Relaxed structures: amorphous Al54La46 oxynitride with 38% N

A learned potential made each cell by melting and quenching, and DFT then relaxed it at 0 K.

A cell of the glass, with its volume free (Al25La21N22O36), relaxed in r2SCAN+rVV10:
104
Lattice="11.5509 0 0 0 11.5509 0 0 0 11.5509" pbc="T T T"
N 7.307 2.185 0.036
Al 0.78 1.32 0.144
O 3.72 8.084 0.253
La 5.604 6.474 0.442
Al 8.904 1.397 0.554
N 3.117 5.329 0.747
O 1.007 11.24 0.849
La 3.069 10.162 1.193
La 5.31 1.872 1.303
N 1.202 2.659 1.332
La 10.854 3.889 1.368
Al 2.714 7.065 1.42
O 1.232 8.047 1.447
O 7.747 4.726 1.542
La 7.421 9.757 1.469
O 9.588 8.731 1.6
O 5.43 11.15 1.829
Al 2.457 3.953 1.864
O 9.277 2.163 2.114
La 8.847 6.628 2.281
O 6.775 7.588 2.32
La 11.444 9.763 2.56
O 3.577 2.733 2.746
O 3.624 7.259 2.932
O 2.74 11.056 3.326
N 1.762 4.724 3.459
O 6.046 2.242 3.573
La 1.37 1.627 3.709
N 10.214 4.851 3.662
O 4.823 4.959 3.731
O 11.107 0.175 3.804
La 8.165 3.295 3.755
Al 3.206 5.8 3.879
Al 4.662 3.25 4.101
O 7.715 5.773 4.311
La 5.879 7.152 4.347
La 5.164 11.304 4.277
Al 0.293 4.715 4.573
O 9.868 7.581 4.603
O 6.546 9.515 4.57
N 0.772 9.178 4.715
Al 2.175 10.305 4.826
Al 9.356 5.935 4.946
O 0.128 3.117 5.543
N 3.522 6.36 5.627
Al 11.353 7.892 5.571
N 1.712 0.364 5.819
N 4.246 3.04 5.882
N 3.636 9.902 5.876
N 0.383 6.058 5.983
La 11.025 11.034 5.966
O 8.799 2.446 6.245
N 6.256 0.51 6.26
Al 3.6 8.141 6.335
Al 4.21 4.779 6.547
O 9.287 5.346 6.545
Al 2.051 6.075 6.754
Al 10.441 2.701 6.858
La 6.966 9.833 6.886
Al 5.061 1.771 7.014
Al 7.591 1.479 7.117
O 5.187 8.106 7.117
Al 2.835 11.151 7.088
N 10.891 8.691 7.232
O 5.735 5.315 7.369
Al 10.834 5.498 7.395
La 1.683 2.444 7.533
O 2.27 7.719 7.475
O 11.029 1.169 7.557
N 2.768 4.746 7.849
N 3.724 0.927 8.076
O 8.332 0.24 8.184
N 6.431 2.508 8.199
N 10.964 3.834 8.221
Al 5.895 6.898 8.188
Al 0.951 8.725 8.243
N 7.651 7.493 8.314
O 1.858 10.254 8.256
La 7.979 4.671 8.384
Al 9.573 7.897 8.362
N 10.356 6.352 8.964
O 6.296 9.873 9.21
La 4.827 3.915 9.44
O 4.691 6.806 9.519
La 3.855 9.035 9.5
La 10.206 11.366 9.569
Al 10.668 4.747 9.816
Al 7.598 8.72 9.778
N 9.411 9.142 9.754
La 6.497 0.619 9.882
Al 3.251 0.883 9.881
N 1.305 8.123 9.949
O 1.588 1.398 10.086
La 2.245 5.976 10.065
N 6.574 4.927 10.408
O 4.393 2.006 10.675
O 3.828 10.992 10.716
O 9.313 4.166 10.767
O 0.188 5.297 11.117
La 10.992 7.771 11.119
O 10.553 1.482 11.332
O 6.951 8.296 11.335
Al 7.698 3.97 11.487
O 8.447 11.321 11.518

A cell of the glass, with its volume free (Al25La21N22O36), relaxed in r2SCAN+rVV10:
104
Lattice="11.4061 0 0 0 11.4061 0 0 0 11.4061" pbc="T T T"
O 10.898 6.356 0.332
N 5.648 6.733 0.255
O 6.195 11.351 0.306
La 1.319 8.381 0.408
O 7.446 8.854 0.55
O 2.998 0.854 0.973
La 6.989 4.53 1.128
O 9.403 4.123 1.236
La 1.226 4.686 1.254
Al 4.295 5.998 1.358
N 2.533 6.528 1.365
N 4.33 4.103 1.468
O 10.168 11.252 1.532
La 5.132 1.635 1.689
Al 9.887 5.793 1.677
Al 6.687 7.596 1.678
O 8.373 6.746 1.81
La 7.808 10.745 1.898
Al 1.861 1.282 2.199
O 2.672 9.041 2.189
O 0.733 2.596 2.523
O 11.167 8.818 2.49
O 7.401 1.632 2.583
O 5.532 6.299 2.8
Al 11.097 10.523 2.852
N 6.455 8.769 3.124
O 1.332 11.266 3.082
N 10.858 5.623 3.2
La 9.607 3.141 3.412
Al 2.886 10.264 3.352
O 2.985 2.038 3.528
O 7.412 4.338 3.538
N 4.467 11.131 3.543
La 1.92 7.336 3.634
La 9.324 7.839 3.927
Al 1.659 3.114 3.969
O 2.219 4.752 3.972
La 4.682 4.446 4.204
Al 5.87 10.137 4.242
Al 7.122 1.429 4.348
Al 5.85 7.387 4.279
O 10.341 10.836 4.446
O 5.485 2.11 4.576
N 7.418 10.996 4.642
Al 4.048 1.097 4.654
O 2.427 9.549 4.938
Al 7.682 5.169 5.08
N 4.163 7.172 5.136
N 8.677 1.869 5.234
O 11.177 7.733 5.232
N 7.405 6.99 5.277
O 0.747 2.788 5.384
Al 8.979 0.071 5.504
La 0.069 5.245 5.489
N 9.369 4.625 5.697
Al 3.766 8.826 5.859
O 5.271 9.746 5.905
La 0.691 0.01 6.124
O 3.083 0.941 6.123
Al 8.447 3.166 6.465
O 4.032 4.162 6.517
N 6.898 4.205 6.465
Al 0.056 8.079 6.909
O 1.18 6.704 7.139
La 7.262 9.249 7.264
N 9.473 11.096 7.313
La 2.141 2.923 7.408
Al 5.531 3.801 7.543
La 3.831 6.337 7.595
O 3.433 8.802 7.604
O 9.806 8.179 7.727
N 0.704 9.621 7.691
La 8.431 5.931 7.835
La 4.166 0.082 8.073
N 0.276 1.61 8.131
O 8.809 2.676 8.113
O 5.312 2.2 8.283
Al 9.899 1.248 8.367
Al 10.383 9.819 8.445
O 10.723 5.456 8.698
O 2.266 4.844 8.798
Al 0.959 6.032 8.798
Al 2.104 9.036 8.786
O 6.185 10.684 8.802
N 5.263 5.046 8.948
N 6.784 7.765 8.969
N 2.78 1.522 9.539
O 1.624 7.483 9.581
La 7.133 1.269 9.793
Al 0.905 1.779 9.875
Al 6.326 6.197 9.953
N 3 9.941 10.147
N 9.537 1.236 10.23
N 8.023 5.405 10.207
La 9.87 3.835 10.267
N 10.303 9.683 10.271
La 4.019 3.567 10.355
La 5.485 9.235 10.625
La 9.075 7.732 10.711
Al 2.539 0.155 10.805
O 0.769 3.303 10.782
O 0.774 0.412 11.076
Al 10.447 11.314 11.123
O 6.144 2.738 11.202

A cell of the glass, with its volume free (Al23La20N21O33), relaxed in r2SCAN+rVV10:
97
Lattice="11.1896 0 0 0 11.1896 0 0 0 11.1896" pbc="T T T"
La 8.569 8.672 0.209
La 3.691 0.698 0.32
N 5.976 2.077 0.274
N 6.455 8.032 0.356
La 1.45 3.456 0.52
Al 7.498 1.042 0.69
N 9.284 1.833 0.807
Al 6.025 6.274 0.849
O 9.88 6.44 0.867
O 10.384 10.378 1.133
N 3.722 4.102 1.201
O 3.671 9.824 1.385
Al 5.526 3.43 1.587
La 0.18 8.1 1.715
La 8.79 4.257 1.779
O 2.085 1.482 1.882
N 6.642 4.919 1.909
O 4.644 6.852 1.969
N 7.086 11.075 2.14
O 1.938 6.475 2.153
O 0.161 3.58 2.33
Al 3.479 5.564 2.266
La 5.543 9.09 2.388
La 10.837 1.092 2.543
O 8.919 8.443 2.703
N 5.466 2.552 3.217
Al 8.278 10.085 3.215
Al 6.122 0.849 3.396
N 9.839 5.511 3.913
La 3.035 2.687 3.971
Al 10.815 3.953 3.998
O 3.655 5.076 3.952
O 9.634 2.627 4.144
Al 9.498 7.331 4.051
N 9.49 11.047 4.12
O 4.726 11.132 4.052
O 7.021 9.414 4.323
N 11.177 8.248 4.388
La 1.568 6.302 4.568
La 2.79 10.056 4.618
La 5.604 6.271 4.702
Al 6.326 3.047 4.764
O 7.126 1.389 4.896
N 1.126 3.979 5.026
O 3.519 7.88 4.96
Al 8.93 1.319 5.109
Al 10.567 9.888 5.051
O 0.785 10.932 5.286
N 7.128 4.517 5.398
Al 8.747 5.348 5.514
N 8.291 7.181 5.494
Al 7.758 8.886 5.823
O 2.949 1.601 6.076
O 5.186 3.009 6.148
O 9.394 9.554 6.399
La 5.273 0.576 6.565
Al 0.405 4.329 6.69
O 9.254 1.353 6.843
N 9.859 4.847 6.911
O 4.844 5.639 6.871
O 3.401 10.218 6.936
Al 6.3 4.422 7.102
O 6.699 9.496 7.082
La 2.925 7.708 7.344
La 1.095 0.679 7.404
La 3.25 3.659 7.447
N 1.481 5.704 7.413
La 10.185 7.477 7.482
O 0.708 2.921 7.746
O 0.935 8.964 8.041
O 7.229 5.683 8.116
La 8.42 10.76 8.312
La 9.378 3.172 8.426
N 6.665 3.195 8.57
Al 3.858 10.319 8.724
La 6.309 7.674 8.842
N 5.136 0.428 8.921
N 4.093 8.543 9.114
O 8.577 8.467 9.061
Al 1.048 5.596 9.199
N 10.711 11.139 9.432
O 10.925 6.766 9.534
Al 5.485 2.155 9.587
Al 6.897 4.725 9.606
Al 0.873 9.843 9.618
O 2.384 10.896 9.576
N 3.722 2.971 9.652
O 11.169 4.371 10.087
O 2.493 5.59 10.216
O 8.502 4.787 10.377
N 5.472 5.599 10.394
Al 9.999 5.671 10.511
Al 3.986 4.55 10.556
O 8.126 11.016 10.656
Al 9.868 0.33 11.009
O 1.187 8.753 10.977
La 3.343 7.861 11.151

A cell of the glass, with its volume free (Al24La21N21O36), relaxed in r2SCAN+rVV10:
102
Lattice="11.4161 0 0 0 11.4161 0 0 0 11.4161" pbc="T T T"
La 6.834 11.271 0.016
O 8.828 0.675 0.076
N 2.226 4.973 0.45
N 10.01 4.631 0.516
La 0.154 6.543 0.505
O 0.032 11.256 0.613
O 6.009 4.06 0.875
O 9.552 7.947 0.882
O 4.969 8.958 0.891
N 1.681 8.805 1.036
La 3.547 10.901 1.036
O 2.359 2.526 1.645
La 3.691 7.039 1.653
Al 0.682 10.17 1.877
Al 2.123 4.268 2.076
La 7.61 5.458 2.105
O 8.026 9.994 2.064
La 9.591 0.631 2.181
Al 10.557 4.087 2.243
La 4.852 2.773 2.367
Al 9.338 8.812 2.378
O 0.667 5.025 2.686
N 5.232 0.116 2.753
N 10.983 2.374 2.818
N 1.84 11.319 2.839
Al 1.279 1.72 2.889
O 5.628 6.865 2.868
O 3.465 4.851 3.094
N 10.75 9.699 3.13
La 6.289 9.098 3.229
N 9.365 4.765 3.49
O 8.627 7.602 3.476
O 6.292 4.143 3.823
N 7.932 1.61 4.051
Al 6.403 0.546 4.203
O 2.147 2.57 4.197
Al 9.51 6.317 4.397
La 3.262 0.277 4.684
La 0.859 8.489 4.67
La 4.993 5.766 4.864
Al 6.843 2.899 4.966
O 11.171 6.548 5.006
O 2.958 7.118 5.004
La 9.795 2.9 5.085
N 5.295 1.809 5.198
La 1.604 4.685 5.224
N 6.915 10.53 5.274
La 9.44 10.582 5.542
O 6.044 7.89 5.734
O 8.635 6.329 5.927
N 3.942 9.802 6.049
O 10.741 0.93 6.13
Al 5.75 9.607 6.349
Al 4.199 2.486 6.55
O 4.016 4.228 6.534
Al 3.492 8.072 6.463
N 10.833 9.025 6.493
N 7.698 3.14 6.583
O 0.325 3.269 6.595
O 2.651 1.653 6.692
Al 7.222 7.002 6.695
Al 0.829 1.451 7.11
O 6.356 5.592 7.241
O 1.892 8.37 7.306
O 1.347 11.108 7.33
La 7.124 0.959 7.393
O 0.974 5.772 7.503
La 10.266 7.039 7.487
Al 0.657 9.589 7.699
N 3.981 6.864 7.846
O 8.014 7.962 7.902
O 4.869 1.782 8.047
Al 7.337 4.249 7.994
Al 4.58 5.07 8.072
O 8.833 10.791 8.13
Al 2.156 6.845 8.245
N 5.938 9.968 8.197
La 3.535 11.175 8.24
Al 7.702 9.537 8.581
La 11.375 3.994 8.713
O 8.899 4.479 8.887
N 0.631 1.858 9.04
N 5.857 4.091 9.249
O 3.077 4.492 9.152
O 0.425 9.508 9.465
O 6.946 1.34 9.663
Al 5.467 2.293 9.687
La 5.132 8.259 9.859
La 10.539 0.134 9.963
O 9.911 6.768 9.98
N 1.894 7.102 10.029
O 3.241 9.757 10.097
O 7.727 9.149 10.329
Al 2.956 5.679 10.438
Al 9.005 5.218 10.515
Al 1.738 8.865 10.552
La 2.379 2.636 10.683
Al 6.03 5.058 10.824
O 4.604 6.179 10.929
Al 8.575 7.676 10.867
N 4.37 1.437 10.956
N 7.47 6.189 11.001

A cell of the glass, with its volume free (Al25La21N22O36), relaxed in r2SCAN+rVV10:
104
Lattice="11.3942 0 0 0 11.3942 0 0 0 11.3942" pbc="T T T"
N 10.978 1.543 0.009
Al 0.555 7.503 0.027
La 2.804 4.785 0.162
N 11.293 5.782 0.265
Al 6.122 4.465 0.528
La 8.836 6.907 0.531
La 10.862 10.439 0.509
O 8.057 1.717 0.7
O 5.514 2.795 0.757
La 4.765 7.377 0.779
Al 1.042 2.218 0.976
O 5.388 0.131 1.296
O 3.296 9.361 1.285
N 2.061 0.791 1.434
O 0.353 8.463 1.526
O 8.792 9.417 1.531
Al 6.592 1.518 1.693
Al 0.62 5.458 1.91
N 0.66 3.611 2.114
N 5.864 5.453 2.09
N 2.436 6.004 2.123
La 9.513 3.047 2.197
N 6.011 8.915 2.25
Al 4.626 10.162 2.241
O 7.32 0.177 2.771
Al 7.562 9.835 2.793
Al 2.111 0.013 3.012
O 8.796 6.884 3.03
O 6.932 2.634 3.076
Al 5.819 4.01 3.276
O 0.057 6.303 3.366
La 2.141 7.904 3.368
O 0.479 10.651 3.351
La 10.317 8.799 3.681
N 3.622 10.566 3.734
La 6.388 7.026 3.929
Al 9.89 5.905 4.025
N 10 1.524 4.067
La 2 4.066 4.13
N 4.273 3.422 4.197
N 9.371 4.255 4.244
O 1.78 1.351 4.251
Al 0.121 0.622 4.433
N 8.283 9.67 4.475
La 7.866 0.925 4.815
O 6.502 4.81 4.843
N 4.216 7.786 4.964
La 4.017 1.195 5.188
Al 10.206 2.996 5.181
Al 4.082 9.587 5.272
O 0.579 8.589 5.409
O 1.89 6.18 5.64
Al 5.208 3.999 5.698
O 10.104 6.628 5.663
O 0.403 3.209 5.911
O 5.503 10.507 6.005
O 0.233 0.352 6.183
Al 0.393 7.003 6.212
O 5.813 2.434 6.335
Al 3.512 6.678 6.273
La 7.466 9.134 6.526
O 9.192 2.776 6.632
La 8.34 5.124 6.586
O 2.935 10.182 6.551
O 4.315 5.104 6.735
O 6.909 6.979 6.693
Al 1.013 1.822 6.791
O 2.714 1.985 7.014
La 0.821 9.83 7.473
O 8.833 0.385 7.554
O 3.53 7.43 7.914
Al 9.772 1.839 8.01
N 0.462 7.37 8.027
O 9.458 9.027 8.089
La 4.425 10.543 8.308
O 0.155 1.741 8.408
La 6.819 2 8.374
La 3.583 3.524 8.524
N 6.752 4.353 8.501
O 6.911 10.197 8.703
La 5.845 6.499 8.801
Al 8.718 10.495 8.771
Al 2.088 6.932 8.919
Al 10.188 7.531 8.876
O 4.77 1.316 9.124
N 9.281 5.891 9.069
N 2.122 5.114 9.194
N 9.038 2.74 9.448
La 11.334 4.43 9.672
Al 8.225 4.451 9.655
N 1.757 10.85 9.944
Al 0.938 1.184 10.025
O 4.485 9.693 10.421
N 9.035 11.082 10.4
O 10.511 8.225 10.531
N 1.996 2.644 10.636
N 2.206 7.731 10.603
O 4.991 5.279 10.749
Al 9.23 1.473 10.811
O 6.808 7.705 10.835
Al 2.734 9.469 10.904
La 6.927 10.042 11.197
La 3.769 1.072 11.337
O 7.816 4.698 11.385

A cell of the glass, with its volume free (Al23La20N21O33), relaxed in r2SCAN+rVV10:
97
Lattice="11.1285 0 0 0 11.1285 0 0 0 11.1285" pbc="T T T"
N 4.66 8.435 0.01
O 10.914 10.046 0.048
Al 6.523 4.268 0.124
N 10.032 7.039 0.102
N 6.153 2.421 0.337
O 5.244 5.593 0.274
O 10.442 2.423 0.45
La 8.262 1.452 0.832
La 10.789 4.65 0.793
Al 8.393 6.592 0.97
Al 10.878 8.491 1.02
N 8.086 4.743 1.053
La 3.002 6.087 1.11
N 1.517 7.891 1.107
O 6.519 10.712 1.067
O 2.754 2.607 1.415
La 0.759 0.78 1.553
O 2.69 10.601 1.626
La 4.682 1.144 1.704
La 5.819 8.684 2.041
O 1.436 4.545 2.372
O 8.457 7.094 2.663
Al 8.225 4.147 2.811
N 10.386 9.116 2.822
O 3.866 7.372 2.862
O 7.987 2.42 2.965
Al 2.566 3.283 3.217
La 2.057 8.839 3.334
O 9.93 4.437 3.363
O 10.403 0.714 3.514
Al 10.035 7.483 3.592
O 3.933 4.285 3.719
Al 0.45 4.952 3.79
O 2.574 1.523 3.853
N 5.372 1.569 3.922
O 7.194 4.954 4.014
Al 9.519 10.357 3.955
Al 7.172 1.375 4.096
N 0.56 6.743 4.083
O 4.633 10.117 4.095
O 7.654 10.723 4.054
Al 7.644 6.651 4.191
Al 3.937 0.578 4.631
O 1.31 3.659 4.706
N 6.389 7.882 4.65
La 4.359 6.344 4.809
Al 6.207 9.716 4.936
N 9.193 6.875 5.206
La 0.457 1.251 5.452
O 1.8 10.443 5.457
O 7.476 2.202 5.64
La 5.352 3.277 5.575
Al 11.017 6.762 5.837
O 3.07 7.972 5.846
O 9.704 10.265 5.79
La 8.944 4.381 6.104
O 4.116 0.958 6.389
Al 1.659 4.127 6.429
Al 1.802 9.017 6.511
O 3.367 4.664 6.604
O 6.744 5.076 6.66
N 6.378 10.051 6.748
N 0.269 5.244 6.829
La 7.869 7.907 6.932
N 0.262 8.167 6.906
O 9.865 2.461 6.966
La 8.342 0.73 7.29
O 1.539 2.565 7.277
Al 10.449 9.633 7.347
Al 5.327 0.22 7.444
La 4.343 8.4 7.879
O 2.308 9.501 8.133
N 11.001 0.064 8.206
La 2.47 0.676 8.298
O 6.199 1.479 8.271
Al 7.022 5.442 8.407
N 8.754 6.127 8.5
N 5.862 6.904 8.665
N 9.192 9.062 8.767
La 3.901 4.942 8.883
La 0.522 6.51 8.862
O 4.589 10.621 8.902
La 10.844 2.425 9.086
O 2.795 6.938 9.265
N 6.3 4.14 9.384
Al 5.705 2.458 9.662
O 3.875 2.571 9.699
Al 10.014 10.512 9.691
N 8.607 0.575 9.814
Al 8.844 7.481 9.803
La 6.758 10.035 10.02
N 1.532 4.376 10.28
O 1.59 1.326 10.388
Al 5.748 7.093 10.509
La 2.588 9.329 10.739
Al 2.449 2.844 10.788
N 7.395 7.726 11.051
